Relaxed structures from a DFT study of an adlayer of atomic Zn on Ni(111)

They can include metastable forms and reference structures, such as a clean host or a free molecule. Learned potentials proposed many of the starting structures, and made any amorphous part.

A slab (Ni64Zn, net moment 39.1 μB), relaxed in rev-vdW-DF2 with the first 32 atoms held:
65
Lattice="9.8909 0 0 -4.9455 8.5658 0 0 0 22.5" pbc="T T F"
Ni 0 0 6
Ni 2.473 0 6
Ni 4.946 0 6
Ni 7.418 0 6
Ni -1.236 2.141 6
Ni 1.236 2.141 6
Ni 3.709 2.141 6
Ni 6.182 2.141 6
Ni -2.473 4.283 6
Ni 0 4.283 6
Ni 2.473 4.283 6
Ni 4.946 4.283 6
Ni -3.709 6.424 6
Ni -1.236 6.424 6
Ni 1.236 6.424 6
Ni 3.709 6.424 6
Ni 0 1.428 8.019
Ni 2.473 1.428 8.019
Ni 4.946 1.428 8.019
Ni 7.418 1.428 8.019
Ni -1.236 3.569 8.019
Ni 1.236 3.569 8.019
Ni 3.709 3.569 8.019
Ni 6.182 3.569 8.019
Ni -2.473 5.71 8.019
Ni 0 5.71 8.019
Ni 2.473 5.71 8.019
Ni 4.946 5.71 8.019
Ni -3.709 7.852 8.019
Ni -1.236 7.852 8.019
Ni 1.236 7.852 8.019
Ni 3.709 7.852 8.019
Ni 1.239 0.709 10.034
Ni 3.712 0.712 10.031
Ni 6.186 0.712 10.03
Ni 8.661 0.709 10.034
Ni 0.005 2.853 10.032
Ni 2.478 2.855 10.034
Ni 4.95 2.855 10.03
Ni 7.422 2.855 10.033
Ni -1.234 4.994 10.033
Ni 1.244 4.994 10.034
Ni 3.714 4.995 10.025
Ni 6.186 4.995 10.025
Ni -2.47 7.134 10.03
Ni 0.004 7.135 10.03
Ni 2.479 7.135 10.029
Ni 4.95 7.135 10.025
Ni 0.005 0.001 12.036
Ni 2.481 0.002 12.029
Ni 7.418 0.002 12.027
Ni -1.231 2.139 12.029
Ni 1.241 2.139 12.03
Ni 3.712 2.133 12.028
Ni 6.188 2.133 12.028
Ni -2.465 4.279 12.035
Ni 0.005 4.279 12.029
Ni 2.474 4.279 12.036
Ni 4.95 4.255 12.029
Ni -3.683 6.434 12.03
Ni -1.226 6.423 12.028
Ni 1.234 6.424 12.027
Ni 3.691 6.435 12.028
Ni 0.004 8.564 12.029
Zn 4.946 5.71 13.958

A slab (Ni64Zn, net moment 39.1 μB), relaxed in rev-vdW-DF2 with the first 32 atoms held:
65
Lattice="9.8909 0 0 -4.9455 8.5658 0 0 0 22.5" pbc="T T F"
Ni 0 0 6
Ni 2.473 0 6
Ni 4.946 0 6
Ni 7.418 0 6
Ni -1.236 2.141 6
Ni 1.236 2.141 6
Ni 3.709 2.141 6
Ni 6.182 2.141 6
Ni -2.473 4.283 6
Ni 0 4.283 6
Ni 2.473 4.283 6
Ni 4.946 4.283 6
Ni -3.709 6.424 6
Ni -1.236 6.424 6
Ni 1.236 6.424 6
Ni 3.709 6.424 6
Ni 0 1.428 8.019
Ni 2.473 1.428 8.019
Ni 4.946 1.428 8.019
Ni 7.418 1.428 8.019
Ni -1.236 3.569 8.019
Ni 1.236 3.569 8.019
Ni 3.709 3.569 8.019
Ni 6.182 3.569 8.019
Ni -2.473 5.71 8.019
Ni 0 5.71 8.019
Ni 2.473 5.71 8.019
Ni 4.946 5.71 8.019
Ni -3.709 7.852 8.019
Ni -1.236 7.852 8.019
Ni 1.236 7.852 8.019
Ni 3.709 7.852 8.019
Ni 1.243 0.712 10.032
Ni 3.713 0.71 10.024
Ni 6.183 0.712 10.032
Ni 8.659 0.711 10.032
Ni 2.477 2.849 10.032
Ni 4.95 2.848 10.033
Ni 0.007 2.85 10.037
Ni 7.419 2.85 10.037
Ni -1.233 4.996 10.037
Ni 1.24 4.993 10.032
Ni 3.713 4.991 10.033
Ni 6.186 4.993 10.033
Ni -2.466 7.136 10.033
Ni 0.002 7.136 10.032
Ni 2.476 7.135 10.032
Ni 4.951 7.136 10.033
Ni -1.232 2.14 12.032
Ni 1.236 2.142 12.038
Ni 6.19 2.141 12.04
Ni 3.712 2.168 12.031
Ni -2.468 4.28 12.033
Ni 0.004 4.281 12.032
Ni 2.475 4.287 12.029
Ni 4.952 4.285 12.03
Ni -1.232 6.417 12.04
Ni 1.246 6.417 12.029
Ni 3.714 6.421 12.031
Ni 6.182 6.416 12.03
Ni -2.495 8.548 12.031
Ni 0.03 8.547 12.031
Ni 2.484 8.562 12.029
Ni 4.943 8.562 12.029
Zn 3.715 0.711 13.954

A slab (Ni64Zn, net moment 39.1 μB), relaxed in rev-vdW-DF2 with the first 32 atoms held:
65
Lattice="9.8909 0 0 -4.9455 8.5658 0 0 0 22.5" pbc="T T F"
Ni 0 0 6
Ni 2.473 0 6
Ni 4.946 0 6
Ni 7.418 0 6
Ni -1.236 2.141 6
Ni 1.236 2.141 6
Ni 3.709 2.141 6
Ni 6.182 2.141 6
Ni -2.473 4.283 6
Ni 0 4.283 6
Ni 2.473 4.283 6
Ni 4.946 4.283 6
Ni -3.709 6.424 6
Ni -1.236 6.424 6
Ni 1.236 6.424 6
Ni 3.709 6.424 6
Ni 0 1.428 8.019
Ni 2.473 1.428 8.019
Ni 4.946 1.428 8.019
Ni 7.418 1.428 8.019
Ni -1.236 3.569 8.019
Ni 1.236 3.569 8.019
Ni 3.709 3.569 8.019
Ni 6.182 3.569 8.019
Ni -2.473 5.71 8.019
Ni 0 5.71 8.019
Ni 2.473 5.71 8.019
Ni 4.946 5.71 8.019
Ni -3.709 7.852 8.019
Ni -1.236 7.852 8.019
Ni 1.236 7.852 8.019
Ni 3.709 7.852 8.019
Ni 1.242 0.71 10.031
Ni 3.713 0.71 10.026
Ni 6.184 0.71 10.032
Ni 8.659 0.711 10.032
Ni 2.479 2.85 10.035
Ni 4.948 2.85 10.036
Ni 0.005 2.853 10.032
Ni 7.421 2.853 10.033
Ni -1.232 4.997 10.033
Ni 1.24 4.997 10.035
Ni 3.714 4.994 10.033
Ni 6.187 4.997 10.036
Ni -2.467 7.136 10.028
Ni 0.003 7.136 10.028
Ni 2.475 7.135 10.035
Ni 4.953 7.136 10.036
Ni 2.452 0.011 12.032
Ni 4.974 0.01 12.033
Ni 7.429 -0.001 12.03
Ni 9.888 0 12.029
Ni -1.233 2.141 12.03
Ni 1.235 2.145 12.03
Ni 3.713 2.142 12.037
Ni 6.19 2.144 12.032
Ni 0.006 4.276 12.029
Ni 2.478 4.281 12.031
Ni 4.949 4.281 12.031
Ni 7.421 4.276 12.03
Ni -3.707 6.421 12.04
Ni -1.232 6.399 12.038
Ni 1.243 6.42 12.039
Ni 3.714 6.421 12.031
Zn -1.236 7.862 13.961

A slab (Ni64Zn4, net moment 37.4 μB), relaxed in rev-vdW-DF2 with the first 32 atoms held:
68
Lattice="9.8909 0 0 -4.9455 8.5658 0 0 0 22.5" pbc="T T F"
Ni 0 0 6
Ni 2.473 0 6
Ni 4.946 0 6
Ni 7.418 0 6
Ni -1.236 2.141 6
Ni 1.236 2.141 6
Ni 3.709 2.141 6
Ni 6.182 2.141 6
Ni -2.473 4.283 6
Ni 0 4.283 6
Ni 2.473 4.283 6
Ni 4.946 4.283 6
Ni -3.709 6.424 6
Ni -1.236 6.424 6
Ni 1.236 6.424 6
Ni 3.709 6.424 6
Ni 0 1.428 8.019
Ni 2.473 1.428 8.019
Ni 4.946 1.428 8.019
Ni 7.418 1.428 8.019
Ni -1.236 3.569 8.019
Ni 1.236 3.569 8.019
Ni 3.709 3.569 8.019
Ni 6.182 3.569 8.019
Ni -2.473 5.71 8.019
Ni 0 5.71 8.019
Ni 2.473 5.71 8.019
Ni 4.946 5.71 8.019
Ni -3.709 7.852 8.019
Ni -1.236 7.852 8.019
Ni 1.236 7.852 8.019
Ni 3.709 7.852 8.019
Ni 1.246 0.709 10.025
Ni 3.713 0.712 10.041
Ni 6.191 0.709 10.036
Ni 8.662 0.712 10.033
Ni 2.481 2.849 10.025
Ni 0.005 2.853 10.032
Ni 4.949 2.852 10.036
Ni 7.423 2.854 10.03
Ni -1.233 4.993 10.03
Ni 1.242 4.991 10.033
Ni 3.722 4.992 10.02
Ni 6.186 4.995 10.031
Ni -2.468 7.136 10.036
Ni 0.009 7.132 10.036
Ni 2.483 7.132 10.044
Ni 4.956 7.13 10.02
Ni 1.25 2.134 12.04
Ni 3.73 2.127 12.047
Ni 6.192 2.133 12.034
Ni 8.642 2.145 12.047
Ni -2.46 4.276 12.03
Ni -0.01 4.292 12.047
Ni 2.482 4.274 12.021
Ni 4.98 4.262 12.046
Ni -3.674 6.405 12.047
Ni -1.224 6.42 12.034
Ni 1.237 6.426 12.049
Ni 3.717 6.42 12.04
Ni -4.933 8.562 12.021
Ni -2.45 8.555 12.047
Ni 0.012 8.559 12.035
Ni 2.472 8.564 12.049
Zn 0.071 1.312 14.028
Zn 1.37 3.567 14.028
Zn 3.595 4.983 14.026
Zn 4.9 7.244 14.027

A slab (Ni64Zn4, net moment 37.3 μB), relaxed in rev-vdW-DF2 with the first 32 atoms held:
68
Lattice="9.8909 0 0 -4.9455 8.5658 0 0 0 22.5" pbc="T T F"
Ni 0 0 6
Ni 2.473 0 6
Ni 4.946 0 6
Ni 7.418 0 6
Ni -1.236 2.141 6
Ni 1.236 2.141 6
Ni 3.709 2.141 6
Ni 6.182 2.141 6
Ni -2.473 4.283 6
Ni 0 4.283 6
Ni 2.473 4.283 6
Ni 4.946 4.283 6
Ni -3.709 6.424 6
Ni -1.236 6.424 6
Ni 1.236 6.424 6
Ni 3.709 6.424 6
Ni 0 1.428 8.019
Ni 2.473 1.428 8.019
Ni 4.946 1.428 8.019
Ni 7.418 1.428 8.019
Ni -1.236 3.569 8.019
Ni 1.236 3.569 8.019
Ni 3.709 3.569 8.019
Ni 6.182 3.569 8.019
Ni -2.473 5.71 8.019
Ni 0 5.71 8.019
Ni 2.473 5.71 8.019
Ni 4.946 5.71 8.019
Ni -3.709 7.852 8.019
Ni -1.236 7.852 8.019
Ni 1.236 7.852 8.019
Ni 3.709 7.852 8.019
Ni 1.248 0.71 10.022
Ni 3.714 0.711 10.038
Ni 6.192 0.708 10.037
Ni 8.662 0.709 10.038
Ni 0.007 2.852 10.035
Ni 2.479 2.851 10.03
Ni 4.951 2.853 10.038
Ni 7.426 2.853 10.032
Ni -1.231 4.994 10.029
Ni 1.243 4.992 10.035
Ni 3.718 4.988 10.022
Ni 6.185 4.994 10.034
Ni -2.469 7.137 10.034
Ni 0.006 7.133 10.032
Ni 2.481 7.134 10.038
Ni 4.958 7.131 10.013
Ni 1.256 2.13 12.045
Ni 3.729 2.13 12.043
Ni 6.19 2.135 12.034
Ni -2.464 4.276 12.03
Ni -0.013 4.291 12.04
Ni 2.493 4.271 12.045
Ni 4.97 4.266 12.044
Ni -1.226 6.42 12.03
Ni 3.728 6.411 12.012
Ni -4.924 8.556 12.012
Ni -2.446 8.553 12.044
Ni 0.01 8.561 12.034
Ni 7.418 0 12.059
Ni 8.646 2.143 12.055
Ni -3.675 6.404 12.053
Ni 1.231 6.431 12.054
Zn 0.065 1.279 14.028
Zn 1.335 3.512 14.044
Zn 2.634 5.729 14.028
Zn 4.844 7.197 14.006

A slab (Ni64Zn4, net moment 38 μB), relaxed in rev-vdW-DF2 with the first 32 atoms held:
68
Lattice="9.8909 0 0 -4.9455 8.5658 0 0 0 22.5" pbc="T T F"
Ni 0 0 6
Ni 2.473 0 6
Ni 4.946 0 6
Ni 7.418 0 6
Ni -1.236 2.141 6
Ni 1.236 2.141 6
Ni 3.709 2.141 6
Ni 6.182 2.141 6
Ni -2.473 4.283 6
Ni 0 4.283 6
Ni 2.473 4.283 6
Ni 4.946 4.283 6
Ni -3.709 6.424 6
Ni -1.236 6.424 6
Ni 1.236 6.424 6
Ni 3.709 6.424 6
Ni 0 1.428 8.019
Ni 2.473 1.428 8.019
Ni 4.946 1.428 8.019
Ni 7.418 1.428 8.019
Ni -1.236 3.569 8.019
Ni 1.236 3.569 8.019
Ni 3.709 3.569 8.019
Ni 6.182 3.569 8.019
Ni -2.473 5.71 8.019
Ni 0 5.71 8.019
Ni 2.473 5.71 8.019
Ni 4.946 5.71 8.019
Ni -3.709 7.852 8.019
Ni -1.236 7.852 8.019
Ni 1.236 7.852 8.019
Ni 3.709 7.852 8.019
Ni 1.242 0.712 10.024
Ni 3.715 0.712 10.024
Ni 6.188 0.712 10.024
Ni 8.66 0.712 10.024
Ni 0.006 2.849 10.036
Ni 2.479 2.848 10.036
Ni 4.952 2.848 10.036
Ni 7.424 2.849 10.036
Ni -1.229 4.995 10.032
Ni 1.244 4.995 10.032
Ni 3.716 4.995 10.032
Ni 6.189 4.995 10.032
Ni -2.466 7.136 10.039
Ni 0.007 7.136 10.038
Ni 2.48 7.136 10.038
Ni 4.952 7.136 10.038
Ni 0.01 0.012 12.036
Ni 2.483 0.012 12.035
Ni 4.956 0.012 12.035
Ni 7.429 0.012 12.036
Ni 3.718 2.15 12.041
Ni -1.228 2.15 12.041
Ni 1.245 2.15 12.041
Ni 6.191 2.15 12.041
Ni -2.46 4.274 12.031
Ni 0.012 4.274 12.031
Ni 2.485 4.274 12.031
Ni 4.958 4.274 12.031
Ni -1.224 6.398 12.053
Ni 1.248 6.396 12.051
Ni 3.721 6.396 12.05
Ni 6.194 6.397 12.052
Zn -3.697 8.006 14.049
Zn -1.225 8.018 14.05
Zn 1.248 8.003 14.049
Zn 3.721 7.998 14.048

A slab (Ni64Zn4, net moment 37.8 μB), relaxed in rev-vdW-DF2 with the first 32 atoms held:
68
Lattice="9.8909 0 0 -4.9455 8.5658 0 0 0 22.5" pbc="T T F"
Ni 0 0 6
Ni 2.473 0 6
Ni 4.946 0 6
Ni 7.418 0 6
Ni -1.236 2.141 6
Ni 1.236 2.141 6
Ni 3.709 2.141 6
Ni 6.182 2.141 6
Ni -2.473 4.283 6
Ni 0 4.283 6
Ni 2.473 4.283 6
Ni 4.946 4.283 6
Ni -3.709 6.424 6
Ni -1.236 6.424 6
Ni 1.236 6.424 6
Ni 3.709 6.424 6
Ni 0 1.428 8.019
Ni 2.473 1.428 8.019
Ni 4.946 1.428 8.019
Ni 7.418 1.428 8.019
Ni -1.236 3.569 8.019
Ni 1.236 3.569 8.019
Ni 3.709 3.569 8.019
Ni 6.182 3.569 8.019
Ni -2.473 5.71 8.019
Ni 0 5.71 8.019
Ni 2.473 5.71 8.019
Ni 4.946 5.71 8.019
Ni -3.709 7.852 8.019
Ni -1.236 7.852 8.019
Ni 1.236 7.852 8.019
Ni 3.709 7.852 8.019
Ni 1.244 0.709 10.032
Ni 3.716 0.707 10.03
Ni 6.188 0.706 10.029
Ni 8.663 0.709 10.036
Ni 0.005 2.852 10.031
Ni 2.478 2.851 10.029
Ni 4.96 2.855 10.034
Ni 7.425 2.855 10.032
Ni -1.225 4.994 10.027
Ni 1.243 4.989 10.04
Ni 3.712 4.993 10.03
Ni 6.192 4.99 10.033
Ni -2.465 7.132 10.033
Ni 0.005 7.134 10.04
Ni 2.483 7.136 10.043
Ni 4.954 7.134 10.037
Ni -1.199 2.12 12.04
Ni 1.227 2.138 12.04
Ni 3.716 2.133 12.028
Ni 6.196 2.103 12.041
Ni -2.432 4.293 12.046
Ni 0.016 4.28 12.043
Ni 2.472 4.287 12.045
Ni 4.929 4.297 12.04
Ni -3.7 6.448 12.042
Ni -1.22 6.423 12.042
Ni 1.247 6.419 12.039
Ni 3.715 6.424 12.046
Ni -2.468 8.543 12.047
Ni 0.015 8.545 12.043
Ni -4.936 8.559 12.045
Ni 2.487 8.554 12.049
Zn 2.514 1.469 13.991
Zn 4.843 2.779 14.05
Zn 7.518 2.759 14.009
Zn 6.166 5.102 14.008

A slab (Ni64Zn6, net moment 37.1 μB), relaxed in rev-vdW-DF2 with the first 32 atoms held:
70
Lattice="9.8909 0 0 -4.9455 8.5658 0 0 0 22.5" pbc="T T F"
Ni 0 0 6
Ni 2.473 0 6
Ni 4.946 0 6
Ni 7.418 0 6
Ni -1.236 2.141 6
Ni 1.236 2.141 6
Ni 3.709 2.141 6
Ni 6.182 2.141 6
Ni -2.473 4.283 6
Ni 0 4.283 6
Ni 2.473 4.283 6
Ni 4.946 4.283 6
Ni -3.709 6.424 6
Ni -1.236 6.424 6
Ni 1.236 6.424 6
Ni 3.709 6.424 6
Ni 0 1.428 8.019
Ni 2.473 1.428 8.019
Ni 4.946 1.428 8.019
Ni 7.418 1.428 8.019
Ni -1.236 3.569 8.019
Ni 1.236 3.569 8.019
Ni 3.709 3.569 8.019
Ni 6.182 3.569 8.019
Ni -2.473 5.71 8.019
Ni 0 5.71 8.019
Ni 2.473 5.71 8.019
Ni 4.946 5.71 8.019
Ni -3.709 7.852 8.019
Ni -1.236 7.852 8.019
Ni 1.236 7.852 8.019
Ni 3.709 7.852 8.019
Ni 1.245 0.709 10.04
Ni 3.72 0.712 10.029
Ni 6.19 0.707 10.035
Ni 8.66 0.713 10.028
Ni 0.004 2.851 10.028
Ni 2.484 2.852 10.028
Ni 4.958 2.854 10.028
Ni 7.421 2.854 10.027
Ni -1.226 4.993 10.036
Ni 1.244 4.987 10.042
Ni 3.715 4.993 10.036
Ni 6.189 4.987 10.028
Ni -2.466 7.13 10.029
Ni 0.003 7.136 10.042
Ni 2.485 7.136 10.041
Ni 4.954 7.131 10.028
Ni -1.221 2.133 12.039
Ni 3.722 2.133 12.041
Ni 6.197 2.115 12.04
Ni 1.25 2.155 12.041
Ni -2.443 4.284 12.04
Ni 4.938 4.288 12.046
Ni -3.696 6.418 12.041
Ni 1.25 6.417 12.038
Ni -2.438 8.546 12.045
Ni 4.94 8.548 12.04
Ni 0.018 4.284 12.052
Ni 2.48 4.285 12.051
Ni -1.211 6.415 12.052
Ni 3.71 6.417 12.051
Ni 0.021 8.549 12.052
Ni 2.48 8.549 12.051
Zn -0.084 1.48 14.057
Zn 2.581 1.486 14.056
Zn 4.871 2.777 14.059
Zn 7.538 2.789 14.06
Zn 6.215 5.104 14.059
Zn -3.706 7.733 14.057

A slab (Ni64Zn6, net moment 37.1 μB), relaxed in rev-vdW-DF2 with the first 32 atoms held:
70
Lattice="9.8909 0 0 -4.9455 8.5658 0 0 0 22.5" pbc="T T F"
Ni 0 0 6
Ni 2.473 0 6
Ni 4.946 0 6
Ni 7.418 0 6
Ni -1.236 2.141 6
Ni 1.236 2.141 6
Ni 3.709 2.141 6
Ni 6.182 2.141 6
Ni -2.473 4.283 6
Ni 0 4.283 6
Ni 2.473 4.283 6
Ni 4.946 4.283 6
Ni -3.709 6.424 6
Ni -1.236 6.424 6
Ni 1.236 6.424 6
Ni 3.709 6.424 6
Ni 0 1.428 8.019
Ni 2.473 1.428 8.019
Ni 4.946 1.428 8.019
Ni 7.418 1.428 8.019
Ni -1.236 3.569 8.019
Ni 1.236 3.569 8.019
Ni 3.709 3.569 8.019
Ni 6.182 3.569 8.019
Ni -2.473 5.71 8.019
Ni 0 5.71 8.019
Ni 2.473 5.71 8.019
Ni 4.946 5.71 8.019
Ni -3.709 7.852 8.019
Ni -1.236 7.852 8.019
Ni 1.236 7.852 8.019
Ni 3.709 7.852 8.019
Ni 1.247 0.713 10.033
Ni 3.708 0.714 10.024
Ni 6.186 0.714 10.023
Ni 8.67 0.714 10.025
Ni 2.479 2.847 10.033
Ni 7.427 2.846 10.042
Ni 0.009 2.851 10.035
Ni 4.957 2.851 10.035
Ni -1.224 4.994 10.042
Ni 1.244 4.983 10.025
Ni 3.715 4.992 10.042
Ni 6.189 4.993 10.042
Ni -2.463 7.131 10.035
Ni 0.002 7.135 10.023
Ni 2.483 7.132 10.03
Ni 4.952 7.135 10.042
Ni 1.233 2.144 12.044
Ni 3.748 2.141 12.046
Ni -2.461 4.277 12.042
Ni 4.968 4.278 12.049
Ni -3.694 6.407 12.049
Ni 1.243 6.423 12.016
Ni -2.454 8.532 12.047
Ni 0.015 8.557 12.019
Ni 2.478 8.561 12.016
Ni 6.202 2.147 12.056
Ni -1.229 2.151 12.061
Ni -0.004 4.272 12.061
Ni 2.498 4.28 12.06
Ni -1.231 6.404 12.056
Ni 3.733 6.41 12.052
Ni -4.931 8.546 12.06
Zn 8.55 0.535 14.04
Zn 1.35 5.18 14.04
Zn 1.226 7.86 14.031
Zn 1.243 0.581 14.072
Zn 3.874 0.615 14.056
Zn 2.593 2.914 14.071

A slab (Ni64Zn6, net moment 37.1 μB), relaxed in rev-vdW-DF2 with the first 32 atoms held:
70
Lattice="9.8909 0 0 -4.9455 8.5658 0 0 0 22.5" pbc="T T F"
Ni 0 0 6
Ni 2.473 0 6
Ni 4.946 0 6
Ni 7.418 0 6
Ni -1.236 2.141 6
Ni 1.236 2.141 6
Ni 3.709 2.141 6
Ni 6.182 2.141 6
Ni -2.473 4.283 6
Ni 0 4.283 6
Ni 2.473 4.283 6
Ni 4.946 4.283 6
Ni -3.709 6.424 6
Ni -1.236 6.424 6
Ni 1.236 6.424 6
Ni 3.709 6.424 6
Ni 0 1.428 8.019
Ni 2.473 1.428 8.019
Ni 4.946 1.428 8.019
Ni 7.418 1.428 8.019
Ni -1.236 3.569 8.019
Ni 1.236 3.569 8.019
Ni 3.709 3.569 8.019
Ni 6.182 3.569 8.019
Ni -2.473 5.71 8.019
Ni 0 5.71 8.019
Ni 2.473 5.71 8.019
Ni 4.946 5.71 8.019
Ni -3.709 7.852 8.019
Ni -1.236 7.852 8.019
Ni 1.236 7.852 8.019
Ni 3.709 7.852 8.019
Ni 1.248 0.705 10.027
Ni 3.714 0.709 10.04
Ni 6.19 0.71 10.04
Ni 8.658 0.706 10.026
Ni 0.007 2.849 10.044
Ni 2.481 2.852 10.031
Ni 4.953 2.853 10.044
Ni 7.425 2.853 10.031
Ni -1.232 4.993 10.033
Ni 1.246 4.993 10.033
Ni 3.721 4.992 10.031
Ni 6.185 4.991 10.029
Ni -2.461 7.136 10.033
Ni 0.007 7.129 10.036
Ni 2.476 7.136 10.032
Ni 4.953 7.134 10.008
Ni 3.732 2.128 12.049
Ni 6.186 2.129 12.049
Ni 8.644 2.115 12.05
Ni 0.014 4.29 12.042
Ni -3.697 6.424 12.013
Ni 3.722 6.428 12.017
Ni -4.933 8.56 12.017
Ni 0.011 8.558 12.036
Ni 1.276 2.115 12.051
Ni 2.5 4.267 12.058
Ni 4.959 4.264 12.051
Ni 7.42 4.266 12.055
Ni -1.215 6.427 12.059
Ni 1.24 6.428 12.059
Ni -2.445 8.558 12.057
Ni 2.468 8.559 12.055
Zn -2.679 5.707 14.042
Zn 2.686 5.726 14.039
Zn 4.965 7.154 14.031
Zn 0.019 1.249 14.052
Zn -1.324 3.517 14.069
Zn 1.359 3.513 14.069

A slab (Ni64Zn6, net moment 37 μB), relaxed in rev-vdW-DF2 with the first 32 atoms held:
70
Lattice="9.8909 0 0 -4.9455 8.5658 0 0 0 22.5" pbc="T T F"
Ni 0 0 6
Ni 2.473 0 6
Ni 4.946 0 6
Ni 7.418 0 6
Ni -1.236 2.141 6
Ni 1.236 2.141 6
Ni 3.709 2.141 6
Ni 6.182 2.141 6
Ni -2.473 4.283 6
Ni 0 4.283 6
Ni 2.473 4.283 6
Ni 4.946 4.283 6
Ni -3.709 6.424 6
Ni -1.236 6.424 6
Ni 1.236 6.424 6
Ni 3.709 6.424 6
Ni 0 1.428 8.019
Ni 2.473 1.428 8.019
Ni 4.946 1.428 8.019
Ni 7.418 1.428 8.019
Ni -1.236 3.569 8.019
Ni 1.236 3.569 8.019
Ni 3.709 3.569 8.019
Ni 6.182 3.569 8.019
Ni -2.473 5.71 8.019
Ni 0 5.71 8.019
Ni 2.473 5.71 8.019
Ni 4.946 5.71 8.019
Ni -3.709 7.852 8.019
Ni -1.236 7.852 8.019
Ni 1.236 7.852 8.019
Ni 3.709 7.852 8.019
Ni 1.245 0.704 10.03
Ni 3.712 0.711 10.044
Ni 6.19 0.71 10.039
Ni 8.659 0.708 10.024
Ni 0.006 2.849 10.042
Ni 2.483 2.851 10.027
Ni 4.952 2.852 10.043
Ni 7.424 2.853 10.031
Ni -1.233 4.992 10.034
Ni 1.247 4.992 10.03
Ni 3.725 4.995 10.031
Ni 6.187 4.992 10.029
Ni -2.459 7.136 10.033
Ni 0.007 7.127 10.041
Ni 2.479 7.133 10.039
Ni 4.95 7.132 10.017
Ni 1.272 2.119 12.043
Ni 0.021 4.293 12.043
Ni 2.492 4.27 12.038
Ni -3.694 6.427 12.008
Ni 1.243 6.425 12.049
Ni -4.941 8.563 12.027
Ni 0.012 8.556 12.04
Ni 2.468 8.559 12.048
Ni 3.733 2.126 12.054
Ni 6.189 2.127 12.051
Ni 8.644 2.118 12.051
Ni 4.97 4.263 12.059
Ni 7.426 4.263 12.055
Ni -1.218 6.424 12.069
Ni 3.709 6.435 12.051
Ni -2.45 8.559 12.063
Zn 3.586 5.018 14.045
Zn 5.042 7.219 14.05
Zn 0.031 1.277 14.055
Zn -1.293 3.537 14.067
Zn 1.379 3.581 14.058
Zn -2.727 5.656 14.052

A slab (Ni64Zn8, net moment 36.1 μB), relaxed in rev-vdW-DF2 with the first 32 atoms held:
72
Lattice="9.8909 0 0 -4.9455 8.5658 0 0 0 22.5" pbc="T T F"
Ni 0 0 6
Ni 2.473 0 6
Ni 4.946 0 6
Ni 7.418 0 6
Ni -1.236 2.141 6
Ni 1.236 2.141 6
Ni 3.709 2.141 6
Ni 6.182 2.141 6
Ni -2.473 4.283 6
Ni 0 4.283 6
Ni 2.473 4.283 6
Ni 4.946 4.283 6
Ni -3.709 6.424 6
Ni -1.236 6.424 6
Ni 1.236 6.424 6
Ni 3.709 6.424 6
Ni 0 1.428 8.019
Ni 2.473 1.428 8.019
Ni 4.946 1.428 8.019
Ni 7.418 1.428 8.019
Ni -1.236 3.569 8.019
Ni 1.236 3.569 8.019
Ni 3.709 3.569 8.019
Ni 6.182 3.569 8.019
Ni -2.473 5.71 8.019
Ni 0 5.71 8.019
Ni 2.473 5.71 8.019
Ni 4.946 5.71 8.019
Ni -3.709 7.852 8.019
Ni -1.236 7.852 8.019
Ni 1.236 7.852 8.019
Ni 3.709 7.852 8.019
Ni 1.246 0.713 10.036
Ni 3.719 0.708 10.023
Ni 6.191 0.713 10.036
Ni 8.664 0.708 10.023
Ni 0.012 2.848 10.036
Ni 2.478 2.848 10.035
Ni 4.958 2.848 10.036
Ni 7.424 2.848 10.035
Ni -1.227 4.996 10.036
Ni 1.246 4.991 10.024
Ni 3.719 4.995 10.035
Ni 6.192 4.991 10.024
Ni -2.46 7.131 10.037
Ni 0.006 7.13 10.035
Ni 2.485 7.131 10.037
Ni 4.952 7.13 10.035
Ni -1.219 2.131 12.05
Ni 3.727 2.131 12.046
Ni -2.453 4.271 12.045
Ni 2.493 4.271 12.045
Ni -4.925 8.554 12.045
Ni 0.02 8.554 12.045
Ni 1.253 2.132 12.059
Ni 6.199 2.132 12.059
Ni 0.018 4.273 12.051
Ni 4.963 4.273 12.051
Ni -3.691 6.414 12.051
Ni -1.219 6.415 12.059
Ni 1.254 6.414 12.051
Ni 3.726 6.415 12.059
Ni -2.455 8.555 12.051
Ni 2.49 8.555 12.051
Zn 3.739 0.706 14.04
Zn 8.684 0.698 14.04
Zn -1.228 3.564 14.041
Zn 3.717 3.558 14.041
Zn 1.267 4.978 14.04
Zn 6.209 4.979 14.04
Zn -3.701 7.848 14.041
Zn 1.245 7.848 14.041
